Relaxed structures from a DFT study of AlCp adsorbed on Al-terminated Al3Ta(110)

They can include metastable forms and reference structures, such as a clean host or a free molecule. Learned potentials proposed many of the starting structures, and made any amorphous part.

A slab (Al67C5H5Ta18), relaxed in rev-vdW-DF2 with the first 48 atoms held:
95
Lattice="10.8783 0 0 -2.7196 12.8247 0 0 0 25" pbc="T T F"
Al 1.36 2.138 6
Al 4.079 2.138 6
Al 6.799 2.138 6
Al 9.518 2.138 6
Al -1.36 6.412 6
Al 1.36 6.412 6
Al 4.079 6.412 6
Al 6.799 6.412 6
Al -1.36 10.687 6
Al 1.36 10.687 6
Al 4.079 10.687 6
Al 6.799 10.687 6
Al 0 0 7.36
Ta 2.72 0 7.36
Al 5.439 0 7.36
Ta 8.159 0 7.36
Ta 0 4.275 7.36
Al 2.72 4.275 7.36
Ta 5.439 4.275 7.36
Al 8.159 4.275 7.36
Al 0 8.55 7.36
Ta 2.72 8.55 7.36
Al 5.439 8.55 7.36
Ta 8.159 8.55 7.36
Al 1.36 2.138 8.72
Al 4.079 2.138 8.72
Al 6.799 2.138 8.72
Al 9.518 2.138 8.72
Al -1.36 6.412 8.72
Al 1.36 6.412 8.72
Al 4.079 6.412 8.72
Al 6.799 6.412 8.72
Al -1.36 10.687 8.72
Al 1.36 10.687 8.72
Al 4.079 10.687 8.72
Al 6.799 10.687 8.72
Ta 0 0 10.079
Al 2.72 0 10.079
Ta 5.439 0 10.079
Al 8.159 0 10.079
Al 0 4.275 10.079
Ta 2.72 4.275 10.079
Al 5.439 4.275 10.079
Ta 8.159 4.275 10.079
Ta 0 8.55 10.079
Al 2.72 8.55 10.079
Ta 5.439 8.55 10.079
Al 8.159 8.55 10.079
Al 1.361 2.138 11.417
Al 4.079 2.139 11.416
Al 6.798 2.138 11.405
Al 9.518 2.137 11.405
Al -1.357 6.416 11.411
Al 1.36 6.412 11.41
Al 4.077 6.409 11.411
Al 6.799 6.412 11.412
Al -1.36 10.686 11.416
Al 1.359 10.687 11.417
Al 4.08 10.688 11.405
Al 6.8 10.687 11.404
Ta 2.72 0 12.791
Ta 0.005 4.288 12.78
Ta 5.435 4.282 12.777
Ta 2.715 8.537 12.78
Ta 8.164 8.542 12.777
Ta 8.159 0 12.851
Al 0.015 0.001 12.991
Al 5.425 0 12.992
Al 2.72 4.28 13.005
Al 8.159 4.306 12.999
Al 0 8.545 13.005
Al 5.439 8.519 12.998
Al 6.769 2.211 14.031
Al 9.552 2.214 14.029
Al 4.047 10.613 14.03
Al 6.831 10.613 14.029
Al 1.369 2.147 14.061
Al 4.07 2.146 14.06
Al -1.358 6.415 14.057
Al 1.36 6.412 14.053
Al 4.078 6.41 14.057
Al 6.799 6.412 14.059
Al -1.349 10.678 14.059
Al 1.351 10.678 14.061
Al 8.172 0.002 15.447
H 9.568 1.834 17.337
H 5.437 10.518 17.332
H 3.271 12.139 17.34
H 7.646 12.076 17.308
C 6.616 12.425 17.345
C 7.491 0.984 17.368
C 8.915 0.964 17.357
H 6.864 1.873 17.356
C 5.452 11.605 17.363
C 4.311 12.459 17.362

A slab (Al67C5H5Ta18), relaxed in rev-vdW-DF2 with the first 48 atoms held:
95
Lattice="10.8783 0 0 -2.7196 12.8247 0 0 0 25" pbc="T T F"
Al 1.36 2.138 6
Al 4.079 2.138 6
Al 6.799 2.138 6
Al 9.518 2.138 6
Al -1.36 6.412 6
Al 1.36 6.412 6
Al 4.079 6.412 6
Al 6.799 6.412 6
Al -1.36 10.687 6
Al 1.36 10.687 6
Al 4.079 10.687 6
Al 6.799 10.687 6
Al 0 0 7.36
Ta 2.72 0 7.36
Al 5.439 0 7.36
Ta 8.159 0 7.36
Ta 0 4.275 7.36
Al 2.72 4.275 7.36
Ta 5.439 4.275 7.36
Al 8.159 4.275 7.36
Al 0 8.55 7.36
Ta 2.72 8.55 7.36
Al 5.439 8.55 7.36
Ta 8.159 8.55 7.36
Al 1.36 2.138 8.72
Al 4.079 2.138 8.72
Al 6.799 2.138 8.72
Al 9.518 2.138 8.72
Al -1.36 6.412 8.72
Al 1.36 6.412 8.72
Al 4.079 6.412 8.72
Al 6.799 6.412 8.72
Al -1.36 10.687 8.72
Al 1.36 10.687 8.72
Al 4.079 10.687 8.72
Al 6.799 10.687 8.72
Ta 0 0 10.079
Al 2.72 0 10.079
Ta 5.439 0 10.079
Al 8.159 0 10.079
Al 0 4.275 10.079
Ta 2.72 4.275 10.079
Al 5.439 4.275 10.079
Ta 8.159 4.275 10.079
Ta 0 8.55 10.079
Al 2.72 8.55 10.079
Ta 5.439 8.55 10.079
Al 8.159 8.55 10.079
Al 4.083 2.141 11.399
Al 6.795 2.131 11.408
Al 9.517 2.136 11.411
Al 1.354 2.15 11.396
Al -1.36 6.411 11.409
Al 1.365 6.409 11.411
Al 4.088 6.404 11.41
Al 6.806 6.412 11.412
Al -1.355 10.704 11.42
Al 4.073 10.675 11.409
Al 6.798 10.683 11.417
Al 1.353 10.693 11.524
Ta 2.687 0.089 12.752
Ta -0.007 4.279 12.788
Ta 5.451 4.263 12.786
Ta 2.756 8.514 12.765
Ta 8.176 8.549 12.781
Ta 5.425 12.812 12.794
Al 10.859 0 12.987
Al 2.717 4.268 12.984
Al 8.161 4.279 12.995
Al 0.016 8.527 12.963
Al 5.467 8.528 12.999
Al 2.695 12.75 13.026
Al 6.802 2.134 14.03
Al 9.504 2.146 14.042
Al -1.351 6.408 14.047
Al 1.323 2.143 14.062
Al 4.096 2.165 14.057
Al 1.375 6.403 14.054
Al 4.094 6.402 14.051
Al 6.809 6.4 14.052
Al 4.134 10.647 14.056
Al -1.296 10.655 14.068
Al 6.836 10.675 14.066
Al 1.494 10.296 14.429
Al 0.472 12.425 15.254
H 3.776 3.693 16.349
C 3.319 2.723 16.544
H 1.127 3.22 16.515
C 1.907 2.466 16.615
C 3.998 1.551 16.892
C 1.721 1.139 17.015
H 5.076 1.435 16.996
C 3.013 0.519 17.162
H 0.764 0.645 17.178
H 0.484 12.475 17.796

A slab (Al67C5H5Ta18), relaxed in rev-vdW-DF2 with the first 48 atoms held:
95
Lattice="10.8783 0 0 -2.7196 12.8247 0 0 0 25" pbc="T T F"
Al 1.36 2.138 6
Al 4.079 2.138 6
Al 6.799 2.138 6
Al 9.518 2.138 6
Al -1.36 6.412 6
Al 1.36 6.412 6
Al 4.079 6.412 6
Al 6.799 6.412 6
Al -1.36 10.687 6
Al 1.36 10.687 6
Al 4.079 10.687 6
Al 6.799 10.687 6
Al 0 0 7.36
Ta 2.72 0 7.36
Al 5.439 0 7.36
Ta 8.159 0 7.36
Ta 0 4.275 7.36
Al 2.72 4.275 7.36
Ta 5.439 4.275 7.36
Al 8.159 4.275 7.36
Al 0 8.55 7.36
Ta 2.72 8.55 7.36
Al 5.439 8.55 7.36
Ta 8.159 8.55 7.36
Al 1.36 2.138 8.72
Al 4.079 2.138 8.72
Al 6.799 2.138 8.72
Al 9.518 2.138 8.72
Al -1.36 6.412 8.72
Al 1.36 6.412 8.72
Al 4.079 6.412 8.72
Al 6.799 6.412 8.72
Al -1.36 10.687 8.72
Al 1.36 10.687 8.72
Al 4.079 10.687 8.72
Al 6.799 10.687 8.72
Ta 0 0 10.079
Al 2.72 0 10.079
Ta 5.439 0 10.079
Al 8.159 0 10.079
Al 0 4.275 10.079
Ta 2.72 4.275 10.079
Al 5.439 4.275 10.079
Ta 8.159 4.275 10.079
Ta 0 8.55 10.079
Al 2.72 8.55 10.079
Ta 5.439 8.55 10.079
Al 8.159 8.55 10.079
Al 1.359 2.137 11.417
Al 4.08 2.138 11.404
Al 6.8 2.137 11.404
Al 9.519 2.136 11.416
Al -1.358 6.413 11.417
Al 1.36 6.413 11.416
Al 4.079 6.413 11.405
Al 6.798 6.412 11.406
Al -1.36 10.687 11.41
Al 1.358 10.683 11.411
Al 4.08 10.687 11.412
Al 6.802 10.691 11.411
Ta 0.001 4.274 12.791
Ta 2.716 8.556 12.777
Ta 8.164 8.562 12.78
Ta -0.004 12.811 12.78
Ta 5.445 12.816 12.778
Ta 5.441 4.273 12.851
Al 2.706 4.274 12.991
Al 8.175 4.276 12.991
Al 0.001 8.554 13.005
Al 5.439 8.58 12.999
Al -2.719 12.82 13.005
Al 2.72 12.793 12.998
Al 4.047 2.063 14.027
Al 6.832 2.063 14.029
Al 4.05 6.485 14.031
Al 6.831 6.488 14.032
Al 1.352 2.128 14.062
Al 9.53 2.128 14.06
Al -1.35 6.421 14.061
Al 1.352 6.421 14.061
Al -1.359 10.687 14.053
Al 1.359 10.684 14.057
Al 4.08 10.686 14.059
Al 6.801 10.689 14.056
Al 5.447 4.274 15.447
H 4.412 2.197 17.321
C 4.21 4.432 17.334
H 3.132 4.577 17.281
H 4.999 6.531 17.336
H 7.073 2.678 17.365
C 4.885 3.176 17.351
C 6.286 3.43 17.372
C 6.478 4.844 17.375
H 7.436 5.359 17.37
C 5.194 5.462 17.363

A slab (Al67C5H5Ta18), relaxed in rev-vdW-DF2 with the first 48 atoms held:
95
Lattice="10.8783 0 0 -2.7196 12.8247 0 0 0 25" pbc="T T F"
Al 1.36 2.138 6
Al 4.079 2.138 6
Al 6.799 2.138 6
Al 9.518 2.138 6
Al -1.36 6.412 6
Al 1.36 6.412 6
Al 4.079 6.412 6
Al 6.799 6.412 6
Al -1.36 10.687 6
Al 1.36 10.687 6
Al 4.079 10.687 6
Al 6.799 10.687 6
Al 0 0 7.36
Ta 2.72 0 7.36
Al 5.439 0 7.36
Ta 8.159 0 7.36
Ta 0 4.275 7.36
Al 2.72 4.275 7.36
Ta 5.439 4.275 7.36
Al 8.159 4.275 7.36
Al 0 8.55 7.36
Ta 2.72 8.55 7.36
Al 5.439 8.55 7.36
Ta 8.159 8.55 7.36
Al 1.36 2.138 8.72
Al 4.079 2.138 8.72
Al 6.799 2.138 8.72
Al 9.518 2.138 8.72
Al -1.36 6.412 8.72
Al 1.36 6.412 8.72
Al 4.079 6.412 8.72
Al 6.799 6.412 8.72
Al -1.36 10.687 8.72
Al 1.36 10.687 8.72
Al 4.079 10.687 8.72
Al 6.799 10.687 8.72
Ta 0 0 10.079
Al 2.72 0 10.079
Ta 5.439 0 10.079
Al 8.159 0 10.079
Al 0 4.275 10.079
Ta 2.72 4.275 10.079
Al 5.439 4.275 10.079
Ta 8.159 4.275 10.079
Ta 0 8.55 10.079
Al 2.72 8.55 10.079
Ta 5.439 8.55 10.079
Al 8.159 8.55 10.079
Al 4.073 2.125 11.409
Al 6.798 2.133 11.417
Al 9.523 2.155 11.42
Al 1.364 6.416 11.399
Al 4.076 6.406 11.408
Al 6.797 6.411 11.411
Al 9.512 6.425 11.396
Al -1.355 10.684 11.411
Al 1.368 10.679 11.411
Al 4.087 10.687 11.412
Al 6.799 10.686 11.409
Al 1.353 2.143 11.524
Ta 8.175 -0.001 12.781
Ta 5.426 4.263 12.794
Ta -0.033 4.363 12.752
Ta 2.732 8.538 12.786
Ta 8.152 8.553 12.788
Ta 0.036 12.789 12.765
Al 2.695 4.2 13.026
Al 8.139 4.275 12.987
Al -0.002 8.542 12.984
Al 5.442 8.553 12.995
Al -2.703 12.802 12.963
Al 2.747 12.803 12.999
Al 4.082 6.409 14.03
Al 6.785 6.421 14.042
Al 6.808 10.683 14.047
Al 4.134 2.097 14.056
Al 6.835 2.125 14.066
Al 9.581 2.104 14.068
Al 1.377 6.44 14.057
Al 9.482 6.418 14.062
Al -1.344 10.678 14.054
Al 1.375 10.677 14.051
Al 4.089 10.675 14.052
Al 1.493 1.75 14.426
Al 0.466 3.876 15.255
H 1.091 7.952 16.356
C 0.619 6.988 16.547
H -1.566 7.517 16.51
C -0.797 6.752 16.615
C 1.28 5.806 16.899
C -1.004 5.428 17.012
H 2.356 5.674 17.005
C 0.279 4.789 17.164
H 8.91 4.947 17.172
H 0.456 3.917 17.798
